Relaxed structures from a DFT study of an O vacancy in a stack of monoclinic HfO2(001) between TiN(111) electrodes

They can include metastable forms and reference structures, such as a clean host or a free molecule. Learned potentials proposed many of the starting structures, and made any amorphous part.

A periodic cell (Hf72N60O143Ti80, net moment 1.7 μB), relaxed in HSE06:
355
Lattice="15.3412 0 0 0 10.3626 0 -0.6477 1.15 25.4566" pbc="T T T"
Ti 6.412 5.392 0.037
Ti 4.802 7.995 0.03
Ti 14.054 7.983 0.011
Ti 0.244 0.221 0.137
Ti 6.418 0.187 0.108
Ti 1.695 2.725 0.111
Ti 4.847 2.711 0.105
Ti 7.941 2.765 0.119
Ti 14.075 2.773 0.059
Ti 9.381 5.341 0.141
Ti 0.212 5.415 0.12
Ti 7.849 7.965 0.106
Ti 9.379 0.104 0.168
Ti 1.716 7.948 0.161
N 11.006 1.021 1.147
N 3.307 3.595 1.14
N 4.825 6.2 1.139
N 10.997 6.199 1.122
N 12.503 8.83 1.142
N 1.825 1.021 1.161
N 4.815 1.023 1.181
N 7.903 1.026 1.246
N 14.046 1.052 1.175
N 0.24 3.618 1.185
N 6.383 3.645 1.152
N 9.477 3.605 1.185
N 12.523 3.659 1.159
N 1.8 6.196 1.151
N 7.904 6.214 1.194
N 14.009 6.242 1.178
N 0.202 8.802 1.187
N 3.293 8.79 1.182
N 6.373 8.775 1.196
N 9.447 8.758 1.195
Ti 3.287 1.849 2.339
Ti 9.418 1.917 2.348
Ti 12.531 1.882 2.291
Ti 1.82 4.488 2.311
Ti 4.809 4.458 2.297
Ti 11.016 4.48 2.323
Ti 14.029 4.485 2.33
Ti 3.309 7.046 2.311
Ti 9.429 7.082 2.329
Ti 12.497 7.054 2.268
Ti 1.79 9.66 2.331
Ti 4.836 9.655 2.319
Ti 11 9.661 2.348
Ti 14.026 9.666 2.329
Ti 0.255 1.88 2.407
Ti 6.417 1.901 2.388
Ti 7.878 4.502 2.38
Ti 6.391 7.033 2.357
Ti 0.217 7.085 2.401
Ti 7.916 9.663 2.409
N 6.367 0.163 3.599
N 9.461 0.165 3.608
N 12.503 0.179 3.57
N 1.775 2.741 3.602
N 4.833 2.745 3.579
N 7.917 2.766 3.617
N 10.997 2.768 3.58
N 14.032 2.767 3.576
N 0.239 5.334 3.577
N 3.301 5.333 3.578
N 6.367 5.342 3.585
N 9.451 5.344 3.6
N 12.506 5.364 3.563
N 1.769 7.918 3.602
N 4.833 7.915 3.579
N 7.915 7.924 3.608
N 10.988 7.938 3.579
N 14.024 7.947 3.572
N 0.232 10.512 3.591
N 3.297 10.514 3.591
Ti 4.856 0.969 4.815
Ti 7.92 1.068 4.833
Ti 10.98 1.056 4.838
Ti 14.021 1.062 4.833
Ti 3.288 3.583 4.822
Ti 6.353 3.62 4.831
Ti 12.529 3.597 4.831
Ti 0.263 3.667 4.795
Ti 1.746 6.139 4.833
Ti 4.847 6.145 4.796
Ti 10.979 6.234 4.835
Ti 14.027 6.242 4.824
Ti 7.931 6.259 4.844
Ti 0.264 8.846 4.805
Ti 3.279 8.763 4.828
Ti 6.352 8.8 4.827
Ti 12.538 8.775 4.826
Ti 1.74 0.959 4.851
Ti 9.428 3.606 4.852
Ti 9.433 8.785 4.868
N 0.243 1.849 6.016
N 3.311 1.856 6.019
N 6.369 1.863 5.997
N 9.485 1.9 5.986
N 12.45 1.939 6.028
N 1.795 4.439 6.007
N 4.798 4.492 5.971
N 7.885 4.469 6.028
N 10.988 4.502 6.007
N 14.06 4.476 5.98
N 0.245 7.028 6.014
N 3.314 7.038 6.014
N 6.363 7.04 5.993
N 9.494 7.078 5.993
N 12.454 7.116 6.025
N 1.796 9.619 6.013
N 7.885 9.647 6.031
N 4.793 9.669 5.972
N 10.989 9.682 6.007
N 14.06 9.655 5.984
Ti 4.906 2.803 7.048
Ti 4.912 7.978 7.045
Ti 1.739 2.744 7.106
Ti 14.052 2.705 7.078
Ti 0.246 5.205 7.13
Ti 3.323 5.304 7.133
Ti 6.36 5.264 7.097
Ti 9.421 5.399 7.087
Ti 12.618 5.382 7.053
Ti 1.739 7.919 7.107
Ti 14.048 7.883 7.079
Ti 0.246 10.386 7.133
Ti 6.36 10.447 7.094
Ti 3.324 10.485 7.136
Ti 9.419 10.585 7.087
Ti 12.615 10.565 7.057
Ti 7.923 2.663 7.158
Ti 10.982 2.849 7.223
Ti 7.92 7.84 7.153
Ti 10.982 8.028 7.221
O 13.937 1.074 8.411
O 3.321 3.403 8.367
O 6.253 3.536 8.435
O 13.938 6.254 8.413
O 3.324 8.582 8.365
O 6.257 8.718 8.431
O 7.911 0.88 8.531
O 0.411 3.531 8.541
O 7.905 6.065 8.528
O 0.414 8.711 8.544
O 11.197 2.876 9.24
O 11.194 8.056 9.239
Hf 4.243 1.753 9.618
Hf 4.24 6.933 9.618
Hf 9.536 7.031 9.65
Hf 9.538 1.852 9.651
Hf 15.013 2.05 9.846
Hf 2.18 4.511 9.793
Hf 15.012 7.232 9.848
Hf 2.179 9.69 9.792
Hf 12.237 4.446 9.856
Hf 7.295 4.507 9.907
Hf 12.235 9.624 9.857
Hf 7.296 9.687 9.907
O 5.609 0.482 10.305
O 5.609 5.666 10.307
O 10.691 5.58 10.432
O 10.688 10.756 10.429
O 0.596 5.581 10.459
O 0.594 10.758 10.455
O 13.792 3.404 10.815
O 13.791 8.584 10.819
O 8.746 3.321 10.913
O 8.745 8.501 10.914
O 3.551 3.299 10.956
O 3.549 8.479 10.957
O 3.18 0.7 11.174
O 8.312 0.749 11.216
O 13.535 0.834 11.196
O 3.182 5.881 11.18
O 8.313 5.93 11.218
O 13.537 6.015 11.201
O 1.005 3.197 11.377
O 1.003 8.376 11.384
O 6.325 3.538 11.572
O 6.325 8.719 11.575
O 11.475 3.61 11.809
O 11.474 8.789 11.811
Hf 4.75 4.765 12.12
Hf 14.941 4.763 12.126
Hf 4.746 9.944 12.119
Hf 14.938 9.945 12.124
Hf 9.861 4.794 12.202
Hf 9.858 9.974 12.202
Hf 2.442 2.193 12.537
Hf 2.441 7.372 12.543
Hf 7.579 2.218 12.552
Hf 12.691 2.208 12.558
Hf 7.579 7.4 12.555
Hf 12.69 7.389 12.562
O 5.97 0.992 12.938
O 5.974 6.172 12.942
O 0.901 0.886 13.001
O 11.071 1.037 12.975
O 0.906 6.057 13.015
O 11.074 6.214 12.982
O 4.029 3.306 13.509
O 14.273 3.265 13.487
O 14.274 8.447 13.493
O 4.03 8.487 13.513
O 9.145 3.296 13.551
O 9.145 8.477 13.557
O 3.601 0.666 13.781
O 8.707 0.661 13.812
O 8.712 5.844 13.817
O 13.846 5.8 13.822
O 3.606 5.852 13.788
O 13.844 10.981 13.815
O 1.622 3.032 14.264
O 6.76 2.999 14.326
O 1.626 8.205 14.273
O 6.761 8.179 14.332
O 11.958 2.899 14.46
O 11.957 8.078 14.461
Hf 0.031 1.742 14.763
Hf 5.145 1.768 14.755
Hf 10.269 1.762 14.795
Hf 0.029 6.926 14.772
Hf 10.27 6.943 14.801
Hf 5.147 6.953 14.763
Hf 2.905 4.372 15.176
Hf 8.028 4.364 15.197
Hf 13.151 4.35 15.22
Hf 2.908 9.548 15.182
Hf 8.027 9.546 15.203
Hf 13.154 9.529 15.219
O 11.47 10.659 15.545
O 11.472 5.484 15.556
O 1.313 5.607 15.627
O 6.39 5.562 15.575
O 1.293 10.749 15.594
O 6.386 10.738 15.57
O 14.718 3.244 16.146
O 4.462 3.257 16.129
O 4.465 8.434 16.137
O 9.591 3.257 16.169
O 9.594 8.435 16.18
O 14.721 8.424 16.158
O 4.033 5.899 16.437
O 9.136 5.904 16.432
O 4.027 11.08 16.414
O 9.136 11.084 16.413
O 14.268 11.081 16.438
O 14.274 5.904 16.454
O 2.111 3.599 16.972
O 7.214 3.59 16.983
O 2.121 8.775 17.015
O 7.223 8.774 17.005
O 12.406 3.68 17.103
O 12.408 8.858 17.103
Hf 0.493 4.806 17.427
Hf 5.591 4.79 17.396
Hf 10.706 4.8 17.413
Hf 0.483 9.984 17.424
Hf 5.58 9.967 17.394
Hf 10.7 9.968 17.399
Hf 3.34 2.205 17.811
Hf 8.466 2.204 17.82
Hf 13.606 2.204 17.839
Hf 3.346 7.372 17.847
Hf 8.475 7.385 17.841
Hf 13.61 7.396 17.868
O 11.898 1.089 18.131
O 1.703 1.038 18.198
O 6.836 0.981 18.228
O 6.842 6.166 18.24
O 11.9 6.283 18.151
O 1.754 6.143 18.308
O -0.187 3.328 18.778
O 4.901 3.318 18.759
O 10.017 3.307 18.779
O -0.179 8.517 18.809
O 4.891 8.5 18.77
O 10.024 8.5 18.802
O 9.578 5.841 19.043
O 4.467 11.045 19.047
O 9.558 11.012 19.007
O 4.483 5.864 19.082
O 14.723 5.863 19.084
O 14.704 11.035 19.077
O 2.541 2.988 19.628
O 7.638 2.98 19.601
O 7.658 8.147 19.646
O 12.871 2.856 19.733
O 2.57 8.081 19.71
O 12.857 8.059 19.761
Hf 11.168 1.725 20.001
Hf 6.037 1.758 20.029
Hf 11.163 6.925 20.036
Hf 0.9 1.792 20.073
Hf 0.922 6.929 20.131
Hf 6.061 6.928 20.055
Hf 3.752 4.386 20.421
Hf 8.925 4.352 20.45
Hf 3.745 9.576 20.436
Hf 8.908 9.582 20.444
Hf 14.04 4.37 20.461
Hf 14.046 9.561 20.497
O 12.374 5.506 20.733
O 2.126 10.743 20.802
O 12.363 10.663 20.755
O 7.311 5.584 20.973
O 7.269 10.753 20.962
O 10.56 3.293 21.331
O 0.218 3.237 21.433
O 5.292 3.227 21.379
O 5.329 8.417 21.377
O 10.481 8.463 21.403
O 0.209 8.405 21.491
O 9.967 11.065 21.559
O 4.943 5.831 21.73
O -0.201 5.887 21.714
O 9.982 5.881 21.659
O -0.252 11.053 21.725
O 4.903 11.056 21.678
O 8.109 3.456 22.165
O 2.949 3.703 22.193
O 8.033 8.693 22.28
O 3.016 8.906 22.291
O 13.275 3.818 22.359
O 13.273 9.044 22.478
Hf 6.452 4.576 22.628
Hf 6.369 9.836 22.644
Hf 1.329 4.786 22.691
Hf 11.553 4.78 22.711
Hf 11.463 9.931 22.722
Hf 1.331 9.954 22.767
Hf 14.014 2.022 22.904
Hf 4.106 7.327 22.934
Hf 14.079 7.265 22.95
Hf 4.013 2.16 22.972
Hf 9.702 2.302 22.973
Hf 9.45 7.457 22.958
O 12.074 1.481 23.149
O 12.159 6.632 23.21
O 2.244 1.285 23.34
O 2.478 6.302 23.321
O 5.641 3.136 24.091
O 5.698 8.335 24.099
O 7.295 5.609 24.197
O -0.212 3.021 24.273
O 7.21 10.776 24.258
O 4.46 10.855 24.314
O 10.087 10.942 24.264
O 8.697 2.964 24.551
Ti 11.899 1.304 25.291
Ti 2.63 6.437 25.35
Ti 11.919 6.499 25.305
Ti 2.637 1.208 25.381
Ti 10.385 3.903 25.429
Ti 10.327 9.122 25.424
